Relaxed point defects in InZnAlS4 (P21/m)

Each is one defect in a periodic cell, named by the atoms that it adds and removes. Nearby atoms may have rearranged, and its site needn't be the most stable one. Unless it was free, the lattice is the bulk crystal's, which may come from another functional.

One S vacancy (Al8In8S31Zn8, charge +2), loosely relaxed in r2SCAN+rVV10:
55
Lattice="6.5296 -7.5182 0.0085 6.5296 7.5182 0.0085 -0.0476 0 12.1519" pbc="T T T"
S 3.843 -2.816 1.541
S 10.374 -2.815 1.545
S 3.855 0.942 1.467
S 10.353 0.945 1.493
S 7.026 -4.714 1.583
S 7.028 -0.944 1.625
S 7.027 2.824 1.626
S 7.025 6.598 1.589
Zn 2.733 -0.948 2.242
Zn 2.735 2.836 2.236
Al 5.903 -6.574 2.262
Al 5.94 -2.835 2.273
Zn 9.297 -0.925 2.293
Al 5.962 0.94 2.283
Zn 9.296 2.813 2.296
Al 5.939 4.717 2.271
S 5.854 -6.581 4.595
S 6.042 -2.935 4.598
S 5.931 0.935 4.643
S 6.041 4.815 4.596
S 9.2 -0.959 4.671
S 2.733 -0.877 4.675
S 2.734 2.757 4.668
S 9.204 2.839 4.677
In 4.944 -1.102 5.859
In 1.453 0.939 5.866
In 4.948 2.977 5.856
In 4.795 -4.701 6.149
In 8.214 -2.826 6.119
In 11.322 -0.945 6.145
In 8.208 0.94 6.081
In 8.212 4.703 6.124
S 7.088 -4.745 7.496
S 10.361 -2.92 7.506
S 3.832 -2.728 7.502
S 6.97 -0.92 7.477
S 10.324 0.935 7.547
S 6.975 2.791 7.478
S 7.086 6.618 7.496
Al 7.08 -4.742 9.843
Al 7.047 -0.965 9.82
Al 7.05 2.83 9.819
Al 7.079 6.605 9.84
Zn 3.76 -2.827 9.899
Zn 10.286 -2.819 9.903
Zn 10.225 0.93 9.934
S 5.972 -6.586 10.549
S 6 -2.851 10.523
S 5.997 0.934 10.502
S 5.997 4.715 10.519
S 2.61 -0.997 10.644
S 9.133 -0.966 10.585
S 9.138 2.831 10.578
S 2.615 2.861 10.635
Zn 3.73 0.933 11.017

One S vacancy (Al8In8S31Zn8, charge -2), loosely relaxed in r2SCAN+rVV10:
55
Lattice="6.5296 -7.5182 0.0085 6.5296 7.5182 0.0085 -0.0476 0 12.1519" pbc="T T T"
S 3.862 -2.894 1.406
S 3.812 0.913 1.464
S 10.35 0.9 1.498
S 6.879 6.539 1.513
S 6.975 -4.729 1.607
S 10.325 -2.893 1.558
S 6.952 -0.958 1.585
S 6.953 2.8 1.598
Zn 2.626 -1.086 2.098
Zn 9.236 -0.976 2.243
Zn 9.241 2.785 2.228
Al 5.894 -2.849 2.346
Al 5.877 -6.606 2.366
Al 5.924 0.913 2.413
Zn 2.661 2.804 2.436
Al 5.872 4.677 2.418
S 2.589 -1.034 4.374
S 6.063 -6.585 4.616
S 5.955 -2.765 4.627
S 9.198 -0.931 4.587
S 9.239 2.769 4.569
S 5.888 1.024 4.66
S 2.772 2.761 4.722
S 5.893 4.596 4.676
In 11.426 -0.924 5.938
In 8.168 4.699 5.867
In 4.895 -4.732 5.988
In 8.238 -2.872 5.984
In 8.124 0.933 6.003
In 4.638 -0.807 6.067
In 2.268 0.821 6.392
In 4.601 2.552 7.247
S 3.813 -2.884 7.393
S 6.968 -0.916 7.447
S 10.344 0.96 7.412
S 7.153 -4.764 7.472
S 7.265 2.877 7.537
S 7.086 6.554 7.456
S 10.222 -2.472 7.564
Al 7.11 -4.687 9.739
Zn 3.767 -2.817 9.718
Al 7.09 -0.907 9.724
Al 7.097 6.603 9.726
Zn 10.257 0.985 9.75
Al 7.185 2.87 9.796
Zn 10.267 -2.68 9.877
S 6.018 -2.798 10.444
S 6.014 0.996 10.423
S 6.015 -6.559 10.467
S 2.66 -0.929 10.504
S 6.026 4.724 10.491
S 9.127 -0.831 10.649
S 2.647 2.914 10.571
S 9.241 2.861 10.649
Zn 3.758 0.992 11.154

One S vacancy (Al8In8S31Zn8, charge +1, atomic moments summing to 0.5 μB), relaxed in r2SCAN+rVV10:
55
Lattice="6.5296 -7.5182 0.0085 6.5296 7.5182 0.0085 -0.0476 0 12.1519" pbc="T T T"
S 3.864 -2.82 1.527
S 10.387 -2.812 1.535
S 3.861 0.943 1.451
S 10.363 0.944 1.522
S 7.004 -4.7 1.626
S 7.029 -0.96 1.594
S 7.031 2.845 1.584
S 7.005 6.589 1.609
Zn 2.732 -0.961 2.219
Zn 2.733 2.844 2.223
Al 5.907 -6.576 2.317
Zn 9.29 -0.933 2.291
Al 5.988 0.945 2.254
Zn 9.29 2.824 2.29
Al 5.934 4.705 2.328
Al 5.933 -2.817 2.352
S 5.925 -6.576 4.628
S 2.687 -0.923 4.607
S 5.986 0.942 4.565
S 2.693 2.79 4.615
S 5.973 4.694 4.646
S 5.958 -2.787 4.665
S 9.222 -0.955 4.662
S 9.221 2.824 4.661
In 1.59 0.929 5.929
In 4.836 2.772 6.005
In 4.833 -4.677 6.108
In 8.173 -2.813 6.074
In 11.359 -0.958 6.115
In 4.804 -0.854 6.063
In 8.208 0.934 6.063
In 8.186 4.684 6.076
S 7.104 -4.74 7.494
S 10.327 -2.896 7.49
S 3.793 -2.763 7.495
S 7.012 -0.916 7.495
S 10.341 0.938 7.512
S 7.001 2.78 7.487
S 7.101 6.602 7.494
Al 7.086 -4.734 9.82
Al 7.072 -0.963 9.812
Al 7.07 2.823 9.809
Al 7.085 6.595 9.82
Zn 3.748 -2.834 9.861
Zn 10.281 -2.821 9.86
Zn 10.239 0.926 9.88
S 5.987 -6.587 10.532
S 5.997 -2.846 10.499
S 6.007 0.931 10.503
S 5.997 4.706 10.498
S 2.611 -0.999 10.646
S 9.155 -0.961 10.595
S 9.154 2.816 10.587
S 2.615 2.863 10.637
Zn 3.737 0.933 11.033

One S vacancy (Al8In8S31Zn8, charge -1, atomic moments summing to 0.6 μB), loosely relaxed in r2SCAN+rVV10:
55
Lattice="6.5296 -7.5182 0.0085 6.5296 7.5182 0.0085 -0.0476 0 12.1519" pbc="T T T"
S 3.873 -2.85 1.45
S 10.383 -2.841 1.525
S 3.847 0.948 1.458
S 10.383 0.935 1.541
S 6.997 -4.709 1.603
S 7 -0.952 1.58
S 6.995 2.824 1.593
S 6.948 6.572 1.566
Zn 2.69 -1.006 2.126
Al 5.924 -2.828 2.336
Zn 9.277 -0.956 2.255
Zn 9.265 2.819 2.251
Zn 2.701 2.86 2.344
Al 5.922 -6.581 2.377
Al 5.966 0.929 2.355
Al 5.917 4.697 2.408
S 2.64 -1.019 4.456
S 5.961 -2.787 4.629
S 9.211 -0.926 4.611
S 5.929 0.991 4.62
S 9.238 2.793 4.607
S 6.05 -6.582 4.658
S 2.758 2.819 4.655
S 5.912 4.607 4.67
In 8.216 -2.842 6.007
In 11.402 -0.973 6.003
In 4.711 -0.842 6.005
In 8.147 0.938 6.024
In 8.131 4.678 5.951
In 4.854 -4.711 6.056
In 1.931 0.877 6.134
In 4.553 2.364 6.872
S 3.769 -2.801 7.426
S 10.334 0.927 7.45
S 7.092 -4.722 7.482
S 10.283 -2.71 7.535
S 6.979 -0.919 7.451
S 7.135 2.83 7.529
S 7.078 6.564 7.488
Al 7.082 -0.92 9.746
Al 7.095 -4.693 9.771
Zn 3.763 -2.819 9.774
Zn 10.251 0.976 9.795
Al 7.139 2.86 9.803
Al 7.094 6.608 9.776
Zn 10.286 -2.719 9.861
S 6.003 0.975 10.444
S 6.001 -6.558 10.494
S 6.011 -2.801 10.475
S 6.024 4.726 10.517
S 2.64 -0.962 10.579
S 9.139 -0.873 10.618
S 2.638 2.901 10.575
S 9.206 2.85 10.631
Zn 3.743 0.974 11.116

One Zn vacancy (Al8In8S32Zn7, charge -2), loosely relaxed in r2SCAN+rVV10:
55
Lattice="6.5296 -7.5182 0.0085 6.5296 7.5182 0.0085 -0.0476 0 12.1519" pbc="T T T"
S 3.855 -2.808 1.532
S 10.386 -2.817 1.541
S 3.862 0.945 1.522
S 10.389 0.945 1.55
S 7.01 -4.694 1.637
S 7.021 -0.941 1.624
S 7.022 2.83 1.623
S 7.01 6.579 1.634
Zn 2.761 -0.922 2.283
Zn 9.29 -0.939 2.297
Al 5.933 0.945 2.335
Zn 2.761 2.815 2.28
Zn 9.292 2.83 2.296
Al 5.933 -6.576 2.364
Al 5.928 -2.812 2.357
Al 5.928 4.7 2.36
S 5.958 -2.788 4.648
S 2.68 -0.935 4.646
S 9.219 -0.941 4.649
S 5.978 0.938 4.629
S 2.684 2.819 4.642
S 9.224 2.818 4.647
S 5.99 -6.575 4.654
S 5.957 4.669 4.652
In 4.836 -4.692 6.093
In 8.183 -2.829 6.087
In 11.365 -0.946 6.101
In 8.176 0.939 6.084
In 8.188 4.704 6.087
In 4.798 -0.892 6.161
In 1.714 0.944 6.161
In 4.797 2.765 6.164
S 7.019 -4.689 7.509
S 3.794 -2.832 7.503
S 10.323 -2.809 7.509
S 7.067 -0.949 7.502
S 10.321 0.94 7.5
S 7.066 2.823 7.502
S 7.024 6.566 7.504
S 3.806 0.935 7.564
Al 7.134 -4.676 9.871
Zn 10.196 -2.925 9.936
Zn 3.666 -2.72 9.929
Al 7.083 -0.881 9.861
Zn 10.277 0.935 9.895
Al 7.083 2.752 9.861
Al 7.133 6.544 9.87
S 5.995 -6.584 10.498
S 5.982 -2.795 10.487
S 2.64 -0.842 10.549
S 5.987 0.936 10.47
S 2.646 2.708 10.538
S 5.98 4.665 10.489
S 9.19 -0.954 10.597
S 9.191 2.826 10.596

One Zn vacancy (Al8In8S32Zn7, charge -1, atomic moments summing to 0.6 μB), loosely relaxed in r2SCAN+rVV10:
55
Lattice="6.5296 -7.5182 0.0085 6.5296 7.5182 0.0085 -0.0476 0 12.1519" pbc="T T T"
S 3.854 -2.796 1.528
S 10.385 -2.82 1.541
S 10.392 0.95 1.55
S 3.858 0.95 1.531
S 7.017 -4.689 1.638
S 7.024 -0.937 1.628
S 7.026 2.828 1.629
S 7.019 6.582 1.638
Zn 2.765 -0.916 2.3
Zn 9.293 -0.934 2.291
Al 5.935 0.946 2.336
Zn 2.762 2.819 2.299
Zn 9.295 2.836 2.29
Al 5.937 -6.572 2.362
Al 5.931 -2.805 2.353
Al 5.932 4.698 2.354
S 9.229 -0.935 4.648
S 5.98 0.941 4.638
S 9.228 2.818 4.648
S 5.998 -6.579 4.661
S 5.961 -2.793 4.652
S 2.685 -0.94 4.653
S 2.686 2.819 4.653
S 5.961 4.675 4.654
In 4.836 -4.696 6.08
In 8.189 -2.819 6.071
In 11.368 -0.947 6.089
In 8.182 0.939 6.078
In 8.189 4.697 6.075
In 4.808 -0.891 6.15
In 1.725 0.938 6.152
In 4.807 2.766 6.155
S 7.029 -4.695 7.508
S 3.798 -2.825 7.506
S 10.328 -2.817 7.512
S 7.069 -0.952 7.501
S 10.33 0.935 7.5
S 7.068 2.827 7.503
S 7.033 6.566 7.513
S 3.811 0.936 7.577
Al 7.068 -4.695 9.834
Al 7.089 -0.886 9.841
Al 7.092 2.748 9.842
Al 7.064 6.56 9.838
Zn 10.217 -2.936 9.895
Zn 3.683 -2.714 9.889
Zn 10.24 0.927 9.882
S 5.962 -6.584 10.516
S 5.991 -2.798 10.502
S 6.008 0.932 10.487
S 5.994 4.661 10.502
S 9.186 -0.992 10.605
S 2.606 -0.828 10.603
S 2.61 2.695 10.596
S 9.191 2.853 10.601

One Al vacancy (Al7In8S32Zn8, charge -3), relaxed in r2SCAN+rVV10:
55
Lattice="6.5296 -7.5182 0.0085 6.5296 7.5182 0.0085 -0.0476 0 12.1519" pbc="T T T"
S 3.835 -2.811 1.519
S 10.403 -2.795 1.528
S 3.874 0.929 1.522
S 10.364 0.946 1.527
S 7.007 -4.694 1.598
S 7.029 -0.922 1.612
S 7.027 2.824 1.629
S 7.029 6.57 1.611
Zn 2.76 2.827 2.213
Al 5.927 -6.579 2.297
Al 5.927 -2.81 2.298
Zn 2.762 -0.931 2.307
Zn 9.292 -0.934 2.316
Al 5.94 0.942 2.347
Zn 9.302 2.827 2.324
Al 5.94 4.706 2.346
S 5.946 -6.61 4.582
S 5.948 -2.786 4.583
S 5.983 0.952 4.631
S 2.717 2.821 4.589
S 5.982 4.688 4.63
S 9.203 -0.991 4.661
S 2.674 -0.889 4.652
S 9.262 2.821 4.666
In 4.923 -4.699 6.147
In 8.143 -2.899 6.145
In 4.828 -0.938 6.106
In 11.356 -0.946 6.113
In 8.209 0.922 6.082
In 1.612 1.018 6.13
In 4.802 2.818 6.108
In 8.208 4.716 6.082
S 7.039 -4.701 7.515
S 3.793 -2.818 7.496
S 10.333 -2.821 7.521
S 7.044 -0.931 7.493
S 3.801 0.936 7.51
S 10.324 0.934 7.503
S 7.052 2.816 7.479
S 7.043 6.566 7.492
Al 7.118 2.812 9.813
Al 7.007 -1.004 9.878
Al 7.006 6.633 9.875
Zn 10.221 -2.947 10.017
Zn 3.826 -2.759 9.959
Zn 10.358 0.866 9.968
Zn 3.677 1.05 10
S 5.985 -6.621 10.533
S 5.981 -2.784 10.537
S 6.02 0.965 10.481
S 9.201 2.812 10.542
S 6.027 4.663 10.486
S 9.132 -0.967 10.564
S 2.598 -0.927 10.558
S 2.565 2.813 10.65

One Al vacancy (Al7In8S32Zn8, charge -2, atomic moments summing to 0.6 μB), relaxed in r2SCAN+rVV10:
55
Lattice="6.5296 -7.5182 0.0085 6.5296 7.5182 0.0085 -0.0476 0 12.1519" pbc="T T T"
S 3.829 -2.808 1.513
S 10.38 -2.816 1.527
S 3.85 0.944 1.517
S 10.358 0.939 1.524
S 7.004 -4.696 1.61
S 7.017 -0.916 1.614
S 7.02 2.823 1.63
S 7.017 6.562 1.615
Al 5.919 -6.584 2.294
Al 5.919 -2.806 2.293
Zn 2.749 -0.936 2.301
Zn 9.278 -0.935 2.31
Al 5.927 0.948 2.343
Zn 2.737 2.823 2.273
Zn 9.3 2.826 2.312
Al 5.927 4.698 2.343
S 5.938 -6.606 4.584
S 5.939 -2.789 4.584
S 5.97 0.946 4.637
S 2.721 2.82 4.61
S 5.97 4.694 4.637
S 9.203 -0.993 4.666
S 2.673 -0.885 4.657
S 9.253 2.82 4.664
In 4.917 -4.698 6.139
In 8.121 -2.895 6.126
In 4.824 -0.943 6.104
In 11.354 -0.937 6.112
In 8.208 0.924 6.076
In 1.592 1.015 6.116
In 4.816 2.818 6.1
In 8.207 4.714 6.075
S 7.044 -4.7 7.518
S 3.797 -2.819 7.501
S 10.314 -2.829 7.519
S 7.036 -0.921 7.496
S 3.783 0.947 7.51
S 10.327 0.937 7.51
S 7.051 2.816 7.483
S 7.036 6.557 7.497
Al 7.118 2.814 9.805
Zn 3.872 -2.798 9.941
Zn 10.232 -2.845 9.927
Al 7.012 -0.984 9.863
Zn 3.698 0.957 9.918
Al 7.013 6.612 9.863
Zn 10.406 0.905 9.95
S 5.998 0.977 10.507
S 6.001 4.653 10.507
S 6.04 -6.621 10.562
S 6.037 -2.787 10.559
S 2.612 -0.966 10.564
S 9.142 -0.924 10.572
S 9.201 2.812 10.557
S 2.661 2.815 10.734

One In vacancy (Al8In7S32Zn8, charge -3), relaxed in r2SCAN+rVV10:
55
Lattice="6.5296 -7.5182 0.0085 6.5296 7.5182 0.0085 -0.0476 0 12.1519" pbc="T T T"
S 3.862 -2.827 1.528
S 10.392 -2.806 1.537
S 10.376 0.942 1.537
S 3.857 0.941 1.555
S 7.012 6.588 1.65
S 7.019 -4.701 1.652
S 7.025 -0.944 1.653
S 7.027 2.827 1.653
Al 5.905 -6.572 2.431
Al 5.932 -2.836 2.372
Zn 2.787 -0.969 2.409
Zn 9.305 -0.933 2.358
Al 5.927 0.942 2.362
Zn 9.307 2.819 2.359
Zn 2.798 2.852 2.417
Al 5.933 4.72 2.371
S 5.984 0.943 4.647
S 6.017 -6.578 4.657
S 5.943 -2.77 4.655
S 9.24 -0.954 4.692
S 2.638 -0.852 4.668
S 2.635 2.733 4.672
S 9.236 2.836 4.693
S 5.941 4.652 4.653
In 8.192 4.818 6.048
In 4.937 -4.746 6.087
In 8.192 -2.935 6.051
In 4.692 -0.876 6.099
In 11.47 -0.891 6.092
In 8.184 0.941 6.075
In 4.688 2.755 6.106
S 7.078 -4.745 7.501
S 3.81 -2.859 7.491
S 10.341 -2.775 7.499
S 7.03 -0.959 7.477
S 3.731 0.936 7.514
S 10.306 0.939 7.515
S 7.027 2.841 7.476
S 7.082 6.624 7.502
Al 7.069 -4.68 9.727
Al 7.065 6.562 9.727
Zn 10.25 -2.861 9.836
Zn 3.72 -2.775 9.83
Al 7.081 -0.934 9.757
Zn 3.753 0.938 9.784
Al 7.083 2.811 9.756
Zn 10.279 0.938 9.861
S 6.004 -6.575 10.528
S 5.997 -2.797 10.525
S 6.028 0.94 10.54
S 5.997 4.676 10.521
S 9.158 -0.953 10.588
S 2.604 -0.924 10.611
S 2.609 2.803 10.611
S 9.161 2.831 10.587

One In vacancy (Al8In7S32Zn8, charge -2, atomic moments summing to 0.7 μB), relaxed in r2SCAN+rVV10:
55
Lattice="6.5296 -7.5182 0.0085 6.5296 7.5182 0.0085 -0.0476 0 12.1519" pbc="T T T"
S 3.854 -2.817 1.547
S 3.859 0.945 1.522
S 7.011 -4.704 1.65
S 10.378 -2.813 1.559
S 7.021 -0.939 1.644
S 10.362 0.945 1.555
S 7.021 2.825 1.645
S 7.014 6.587 1.65
Al 5.9 -6.577 2.422
Al 5.937 -2.829 2.364
Zn 2.784 -0.938 2.376
Zn 9.288 -0.933 2.358
Al 5.923 0.943 2.352
Zn 2.781 2.825 2.377
Zn 9.291 2.826 2.357
Al 5.934 4.716 2.362
S 5.994 0.942 4.645
S 6.058 -6.578 4.653
S 5.973 -2.783 4.654
S 9.237 -0.967 4.694
S 2.651 -0.836 4.664
S 2.647 2.719 4.661
S 9.237 2.861 4.695
S 5.972 4.668 4.652
In 4.943 -4.753 6.078
In 8.192 -2.922 6.089
In 4.744 -0.9 6.08
In 11.472 -0.885 6.087
In 8.201 0.945 6.073
In 4.737 2.782 6.074
In 8.186 4.81 6.099
S 7.098 -4.756 7.506
S 3.832 -2.853 7.487
S 10.359 -2.786 7.494
S 7.024 -0.942 7.489
S 3.744 0.939 7.494
S 10.322 0.941 7.513
S 7.018 2.822 7.488
S 7.092 6.641 7.507
Al 7.06 -4.678 9.741
Al 7.057 6.551 9.74
Zn 10.236 -2.862 9.84
Zn 3.707 -2.781 9.835
Al 7.068 -0.946 9.779
Zn 3.701 0.933 9.8
Al 7.069 2.822 9.777
Zn 10.282 0.937 9.867
S 6.006 -6.579 10.525
S 5.974 -2.806 10.533
S 5.99 0.938 10.502
S 5.973 4.68 10.533
S 2.595 -0.933 10.622
S 9.154 -0.949 10.59
S 2.6 2.804 10.618
S 9.155 2.823 10.587

One interstitial S atom (Al8In8S33Zn8, charge -2), loosely relaxed in r2SCAN+rVV10:
57
Lattice="6.5296 -7.5182 0.0085 6.5296 7.5182 0.0085 -0.0476 0 12.1519" pbc="T T T"
S 3.865 -2.817 1.52
S 3.89 0.948 1.507
S 10.425 0.933 1.514
S 10.397 -2.823 1.558
S 7.041 2.875 1.622
S 7.042 6.525 1.627
S 7.086 -4.922 1.991
Al 6.066 -2.825 2.047
S 7.082 -0.722 1.957
Zn 2.807 -0.935 2.283
Zn 9.365 -0.915 2.349
Zn 9.335 2.816 2.28
Al 5.909 -6.726 2.438
Al 5.91 1.086 2.428
Zn 2.84 2.793 2.355
Al 5.94 4.699 2.373
S 5.935 -2.823 4.517
S 2.71 -0.886 4.617
S 9.241 2.768 4.616
S 5.905 -6.71 4.695
S 9.306 -1.003 4.678
S 5.897 1.072 4.682
S 2.766 2.875 4.689
S 5.926 4.697 4.676
In 8.135 4.695 5.925
In 4.921 -0.971 6.047
In 8.178 0.903 6
In 1.647 0.974 6.027
In 4.918 -4.671 6.056
In 8.062 -2.815 6.096
In 4.798 2.821 6.248
In 11.326 -0.942 6.254
S 7.085 -4.796 7.429
S 3.626 -2.823 7.353
S 7.091 -0.83 7.398
S 3.787 0.851 7.512
S 10.309 1.026 7.516
S 7.046 2.817 7.541
S 7.046 6.575 7.544
S 10.262 -2.816 7.595
S 5.89 -2.78 9.311
Zn 3.595 -2.817 9.748
Zn 3.727 0.887 9.842
Zn 10.254 0.992 9.847
Al 7.062 2.777 9.83
Al 7.058 6.625 9.833
Zn 10.269 -2.818 9.979
Al 6.987 -4.453 10.441
Al 6.99 -1.179 10.531
S 5.975 -6.529 10.593
S 2.604 -0.953 10.641
S 9.219 -0.888 10.611
S 5.976 0.9 10.603
S 2.684 2.772 10.584
S 9.138 2.836 10.647
S 6.02 4.7 10.562
S 6.949 -2.843 12.086

One interstitial S atom (Al8In8S33Zn8, charge -1, atomic moments summing to 0.7 μB), loosely relaxed in r2SCAN+rVV10:
57
Lattice="6.5296 -7.5182 0.0085 6.5296 7.5182 0.0085 -0.0476 0 12.1519" pbc="T T T"
S 3.87 -2.817 1.515
S 3.921 0.945 1.547
S 10.407 -2.819 1.574
S 10.454 0.938 1.553
S 7.053 2.849 1.662
S 7.056 6.553 1.664
S 7.126 -4.83 1.87
S 7.122 -0.801 1.866
Al 6.045 -2.816 2.052
Zn 2.814 -0.933 2.293
Zn 9.342 2.815 2.293
Al 5.958 -6.651 2.44
Zn 9.398 -0.916 2.383
Al 5.956 1.018 2.443
Zn 2.87 2.798 2.385
Al 5.956 4.701 2.372
S 5.99 -2.821 4.598
S 2.718 -0.888 4.628
S 9.241 2.765 4.628
S 5.975 -6.642 4.719
S 9.274 -0.956 4.719
S 5.968 1.003 4.721
S 2.74 2.837 4.72
S 5.947 4.699 4.677
In 8.162 4.697 5.9
In 4.889 -4.665 6.073
In 8.145 -2.812 6.134
In 4.896 -0.979 6.089
In 1.677 0.943 6.11
In 8.204 0.932 6.112
In 11.35 -0.934 6.214
In 4.82 2.809 6.216
S 3.622 -2.824 7.388
S 7.098 -4.761 7.535
S 7.103 -0.872 7.536
S 3.822 0.864 7.537
S 10.351 1.013 7.536
S 7.042 2.83 7.545
S 7.041 6.561 7.542
S 10.321 -2.818 7.581
S 5.615 -2.81 9.449
Zn 3.331 -2.819 9.806
Al 7.011 2.768 9.84
Al 7.008 6.63 9.838
Zn 3.733 0.884 9.87
Zn 10.263 0.997 9.863
Zn 10.268 -2.82 9.953
Al 7.045 -4.552 10.068
Al 7.05 -1.088 10.123
S 5.964 -6.515 10.589
S 9.234 -0.889 10.604
S 5.965 0.882 10.599
S 2.693 2.772 10.589
S 5.997 4.699 10.568
S 2.533 -0.907 10.684
S 9.067 2.784 10.689
S 6.796 -2.823 11.744

One interstitial Zn atom (Al8In8S32Zn9, charge +2), relaxed in r2SCAN+rVV10:
57
Lattice="6.5296 -7.5182 0.0085 6.5296 7.5182 0.0085 -0.0476 0 12.1519" pbc="T T T"
Zn 10.133 -0.94 0.208
S 3.854 -2.831 1.489
S 3.851 0.959 1.492
S 6.96 -4.711 1.58
S 7.01 -0.936 1.624
S 6.955 2.838 1.579
S 7.032 6.584 1.588
S 10.33 -2.739 1.658
S 10.326 0.86 1.66
Zn 2.801 -0.938 2.265
Zn 2.645 2.725 2.277
Zn 9.174 2.92 2.273
Al 5.975 -6.605 2.371
Al 5.905 -2.832 2.356
Al 5.903 0.959 2.357
Al 5.978 4.736 2.371
Zn 9.076 -0.941 2.659
S 5.986 -6.583 4.648
S 2.705 -0.935 4.626
S 2.681 2.849 4.624
S 9.21 2.795 4.624
S 5.987 4.71 4.649
S 5.995 -2.803 4.654
S 5.991 0.933 4.655
S 9.216 -0.937 4.85
In 4.84 -4.672 6.032
In 4.84 2.799 6.04
In 8.223 4.702 6.049
In 4.822 -0.936 6.107
In 1.692 0.944 6.052
In 8.17 -2.854 6.159
In 11.429 -0.937 6.152
In 8.168 0.981 6.158
S 7.051 -4.722 7.523
S 10.369 -2.853 7.476
S 3.813 -2.831 7.498
S 3.813 0.957 7.503
S 10.368 0.982 7.474
S 7.052 2.848 7.521
S 7.083 6.581 7.508
S 7.035 -0.937 7.556
Al 7.113 -4.688 9.835
Zn 10.362 -2.994 9.754
Al 6.984 -0.939 9.836
Zn 10.373 1.123 9.753
Al 7.114 2.816 9.834
Al 7.116 6.578 9.809
Zn 3.73 -2.811 9.873
Zn 3.735 0.934 9.877
S 9.261 -0.933 10.309
S 6.021 -6.581 10.556
S 6.005 -2.83 10.58
S 2.647 -0.937 10.635
S 6.012 0.956 10.58
S 6.014 4.706 10.556
S 2.652 2.821 10.667
S 9.183 2.82 10.675

One interstitial Al atom (Al9In8S32Zn8, charge +3), loosely relaxed in r2SCAN+rVV10:
57
Lattice="6.5296 -7.5182 0.0085 6.5296 7.5182 0.0085 -0.0476 0 12.1519" pbc="T T T"
Al 11.258 -0.918 0.172
S 3.87 -2.85 1.488
S 10.378 -2.716 1.528
S 10.38 0.849 1.536
S 3.874 0.984 1.486
S 6.796 6.584 1.488
S 6.965 -4.709 1.598
S 7 -0.936 1.632
S 6.966 2.84 1.6
Zn 2.641 2.715 2.305
Zn 9.17 2.935 2.316
Al 5.926 -6.536 2.448
Al 5.928 -2.821 2.38
Zn 3.044 -0.93 2.35
Al 5.931 0.952 2.379
Al 5.919 4.667 2.443
Zn 9.139 -0.935 2.507
S 2.662 -0.936 4.623
S 9.223 2.781 4.65
S 2.692 2.861 4.641
S 5.979 -6.581 4.692
S 5.979 -2.811 4.69
S 5.975 0.936 4.688
S 5.978 4.702 4.689
S 9.202 -0.94 4.766
In 4.836 -4.677 6.108
In 4.828 -0.94 6.132
In 11.367 -0.943 6.138
In 1.692 0.965 6.079
In 4.833 2.8 6.109
In 8.222 4.679 6.082
In 8.161 -2.834 6.167
In 8.159 0.953 6.162
S 3.811 -2.818 7.53
S 10.337 -2.839 7.512
S 3.812 0.939 7.532
S 10.336 0.96 7.505
S 7.066 6.578 7.484
S 7.036 -4.74 7.588
S 7.084 -0.942 7.634
S 7.039 2.856 7.58
Al 7.146 6.572 9.749
Zn 10.25 -2.947 9.787
Zn 10.241 1.064 9.777
Al 7.099 -4.693 9.906
Zn 3.755 -2.81 9.902
Al 7.098 -0.941 9.948
Zn 3.756 0.93 9.905
Al 7.103 2.808 9.898
S 5.94 -6.683 10.594
S 6.027 -2.824 10.631
S 2.639 -0.94 10.647
S 6.03 0.943 10.63
S 5.952 4.788 10.587
S 9.372 -0.94 10.663
S 2.642 2.795 10.707
S 9.175 2.841 10.711

One interstitial Al atom (Al9In8S32Zn8, charge +2, atomic moments summing to 0.5 μB), loosely relaxed in r2SCAN+rVV10:
57
Lattice="6.5296 -7.5182 0.0085 6.5296 7.5182 0.0085 -0.0476 0 12.1519" pbc="T T T"
Al 11.21 -0.924 0.118
S 3.858 -2.835 1.512
S 3.859 0.954 1.504
S 6.997 -4.7 1.625
S 10.403 -2.734 1.594
S 7.002 -0.941 1.636
S 10.401 0.858 1.604
S 6.994 2.822 1.622
S 6.948 6.582 1.627
Zn 2.826 -0.938 2.29
Zn 2.703 2.752 2.299
Zn 9.222 2.894 2.316
Al 5.919 -2.82 2.377
Al 5.918 0.94 2.371
Al 5.974 -6.541 2.46
Zn 9.151 -0.94 2.5
Al 5.97 4.667 2.454
S 2.684 -0.938 4.642
S 2.697 2.853 4.648
S 5.98 -6.574 4.71
S 5.975 -2.811 4.681
S 5.971 0.933 4.674
S 9.233 2.799 4.663
S 5.985 4.699 4.705
S 9.218 -0.94 4.762
In 4.838 -4.672 6.126
In 8.163 -2.831 6.144
In 4.827 -0.942 6.12
In 1.693 0.952 6.073
In 8.164 0.954 6.128
In 4.833 2.797 6.109
In 8.221 4.692 6.096
In 11.378 -0.942 6.161
S 3.806 -2.815 7.545
S 10.332 -2.837 7.513
S 3.806 0.938 7.532
S 10.33 0.957 7.51
S 7.048 2.832 7.547
S 7.066 6.581 7.516
S 7.052 -4.72 7.557
S 7.054 -0.941 7.582
Zn 10.25 -2.899 9.801
Zn 10.25 1.023 9.798
Al 7.112 6.578 9.795
Al 7.1 -4.67 9.87
Zn 3.74 -2.81 9.919
Al 7.047 -0.937 9.89
Zn 3.742 0.935 9.906
Al 7.106 2.794 9.859
S 5.972 -6.605 10.564
S 6.006 -2.818 10.613
S 9.25 -0.937 10.627
S 6.008 0.948 10.608
S 5.98 4.723 10.55
S 2.627 -0.934 10.653
S 2.644 2.815 10.68
S 9.174 2.822 10.69
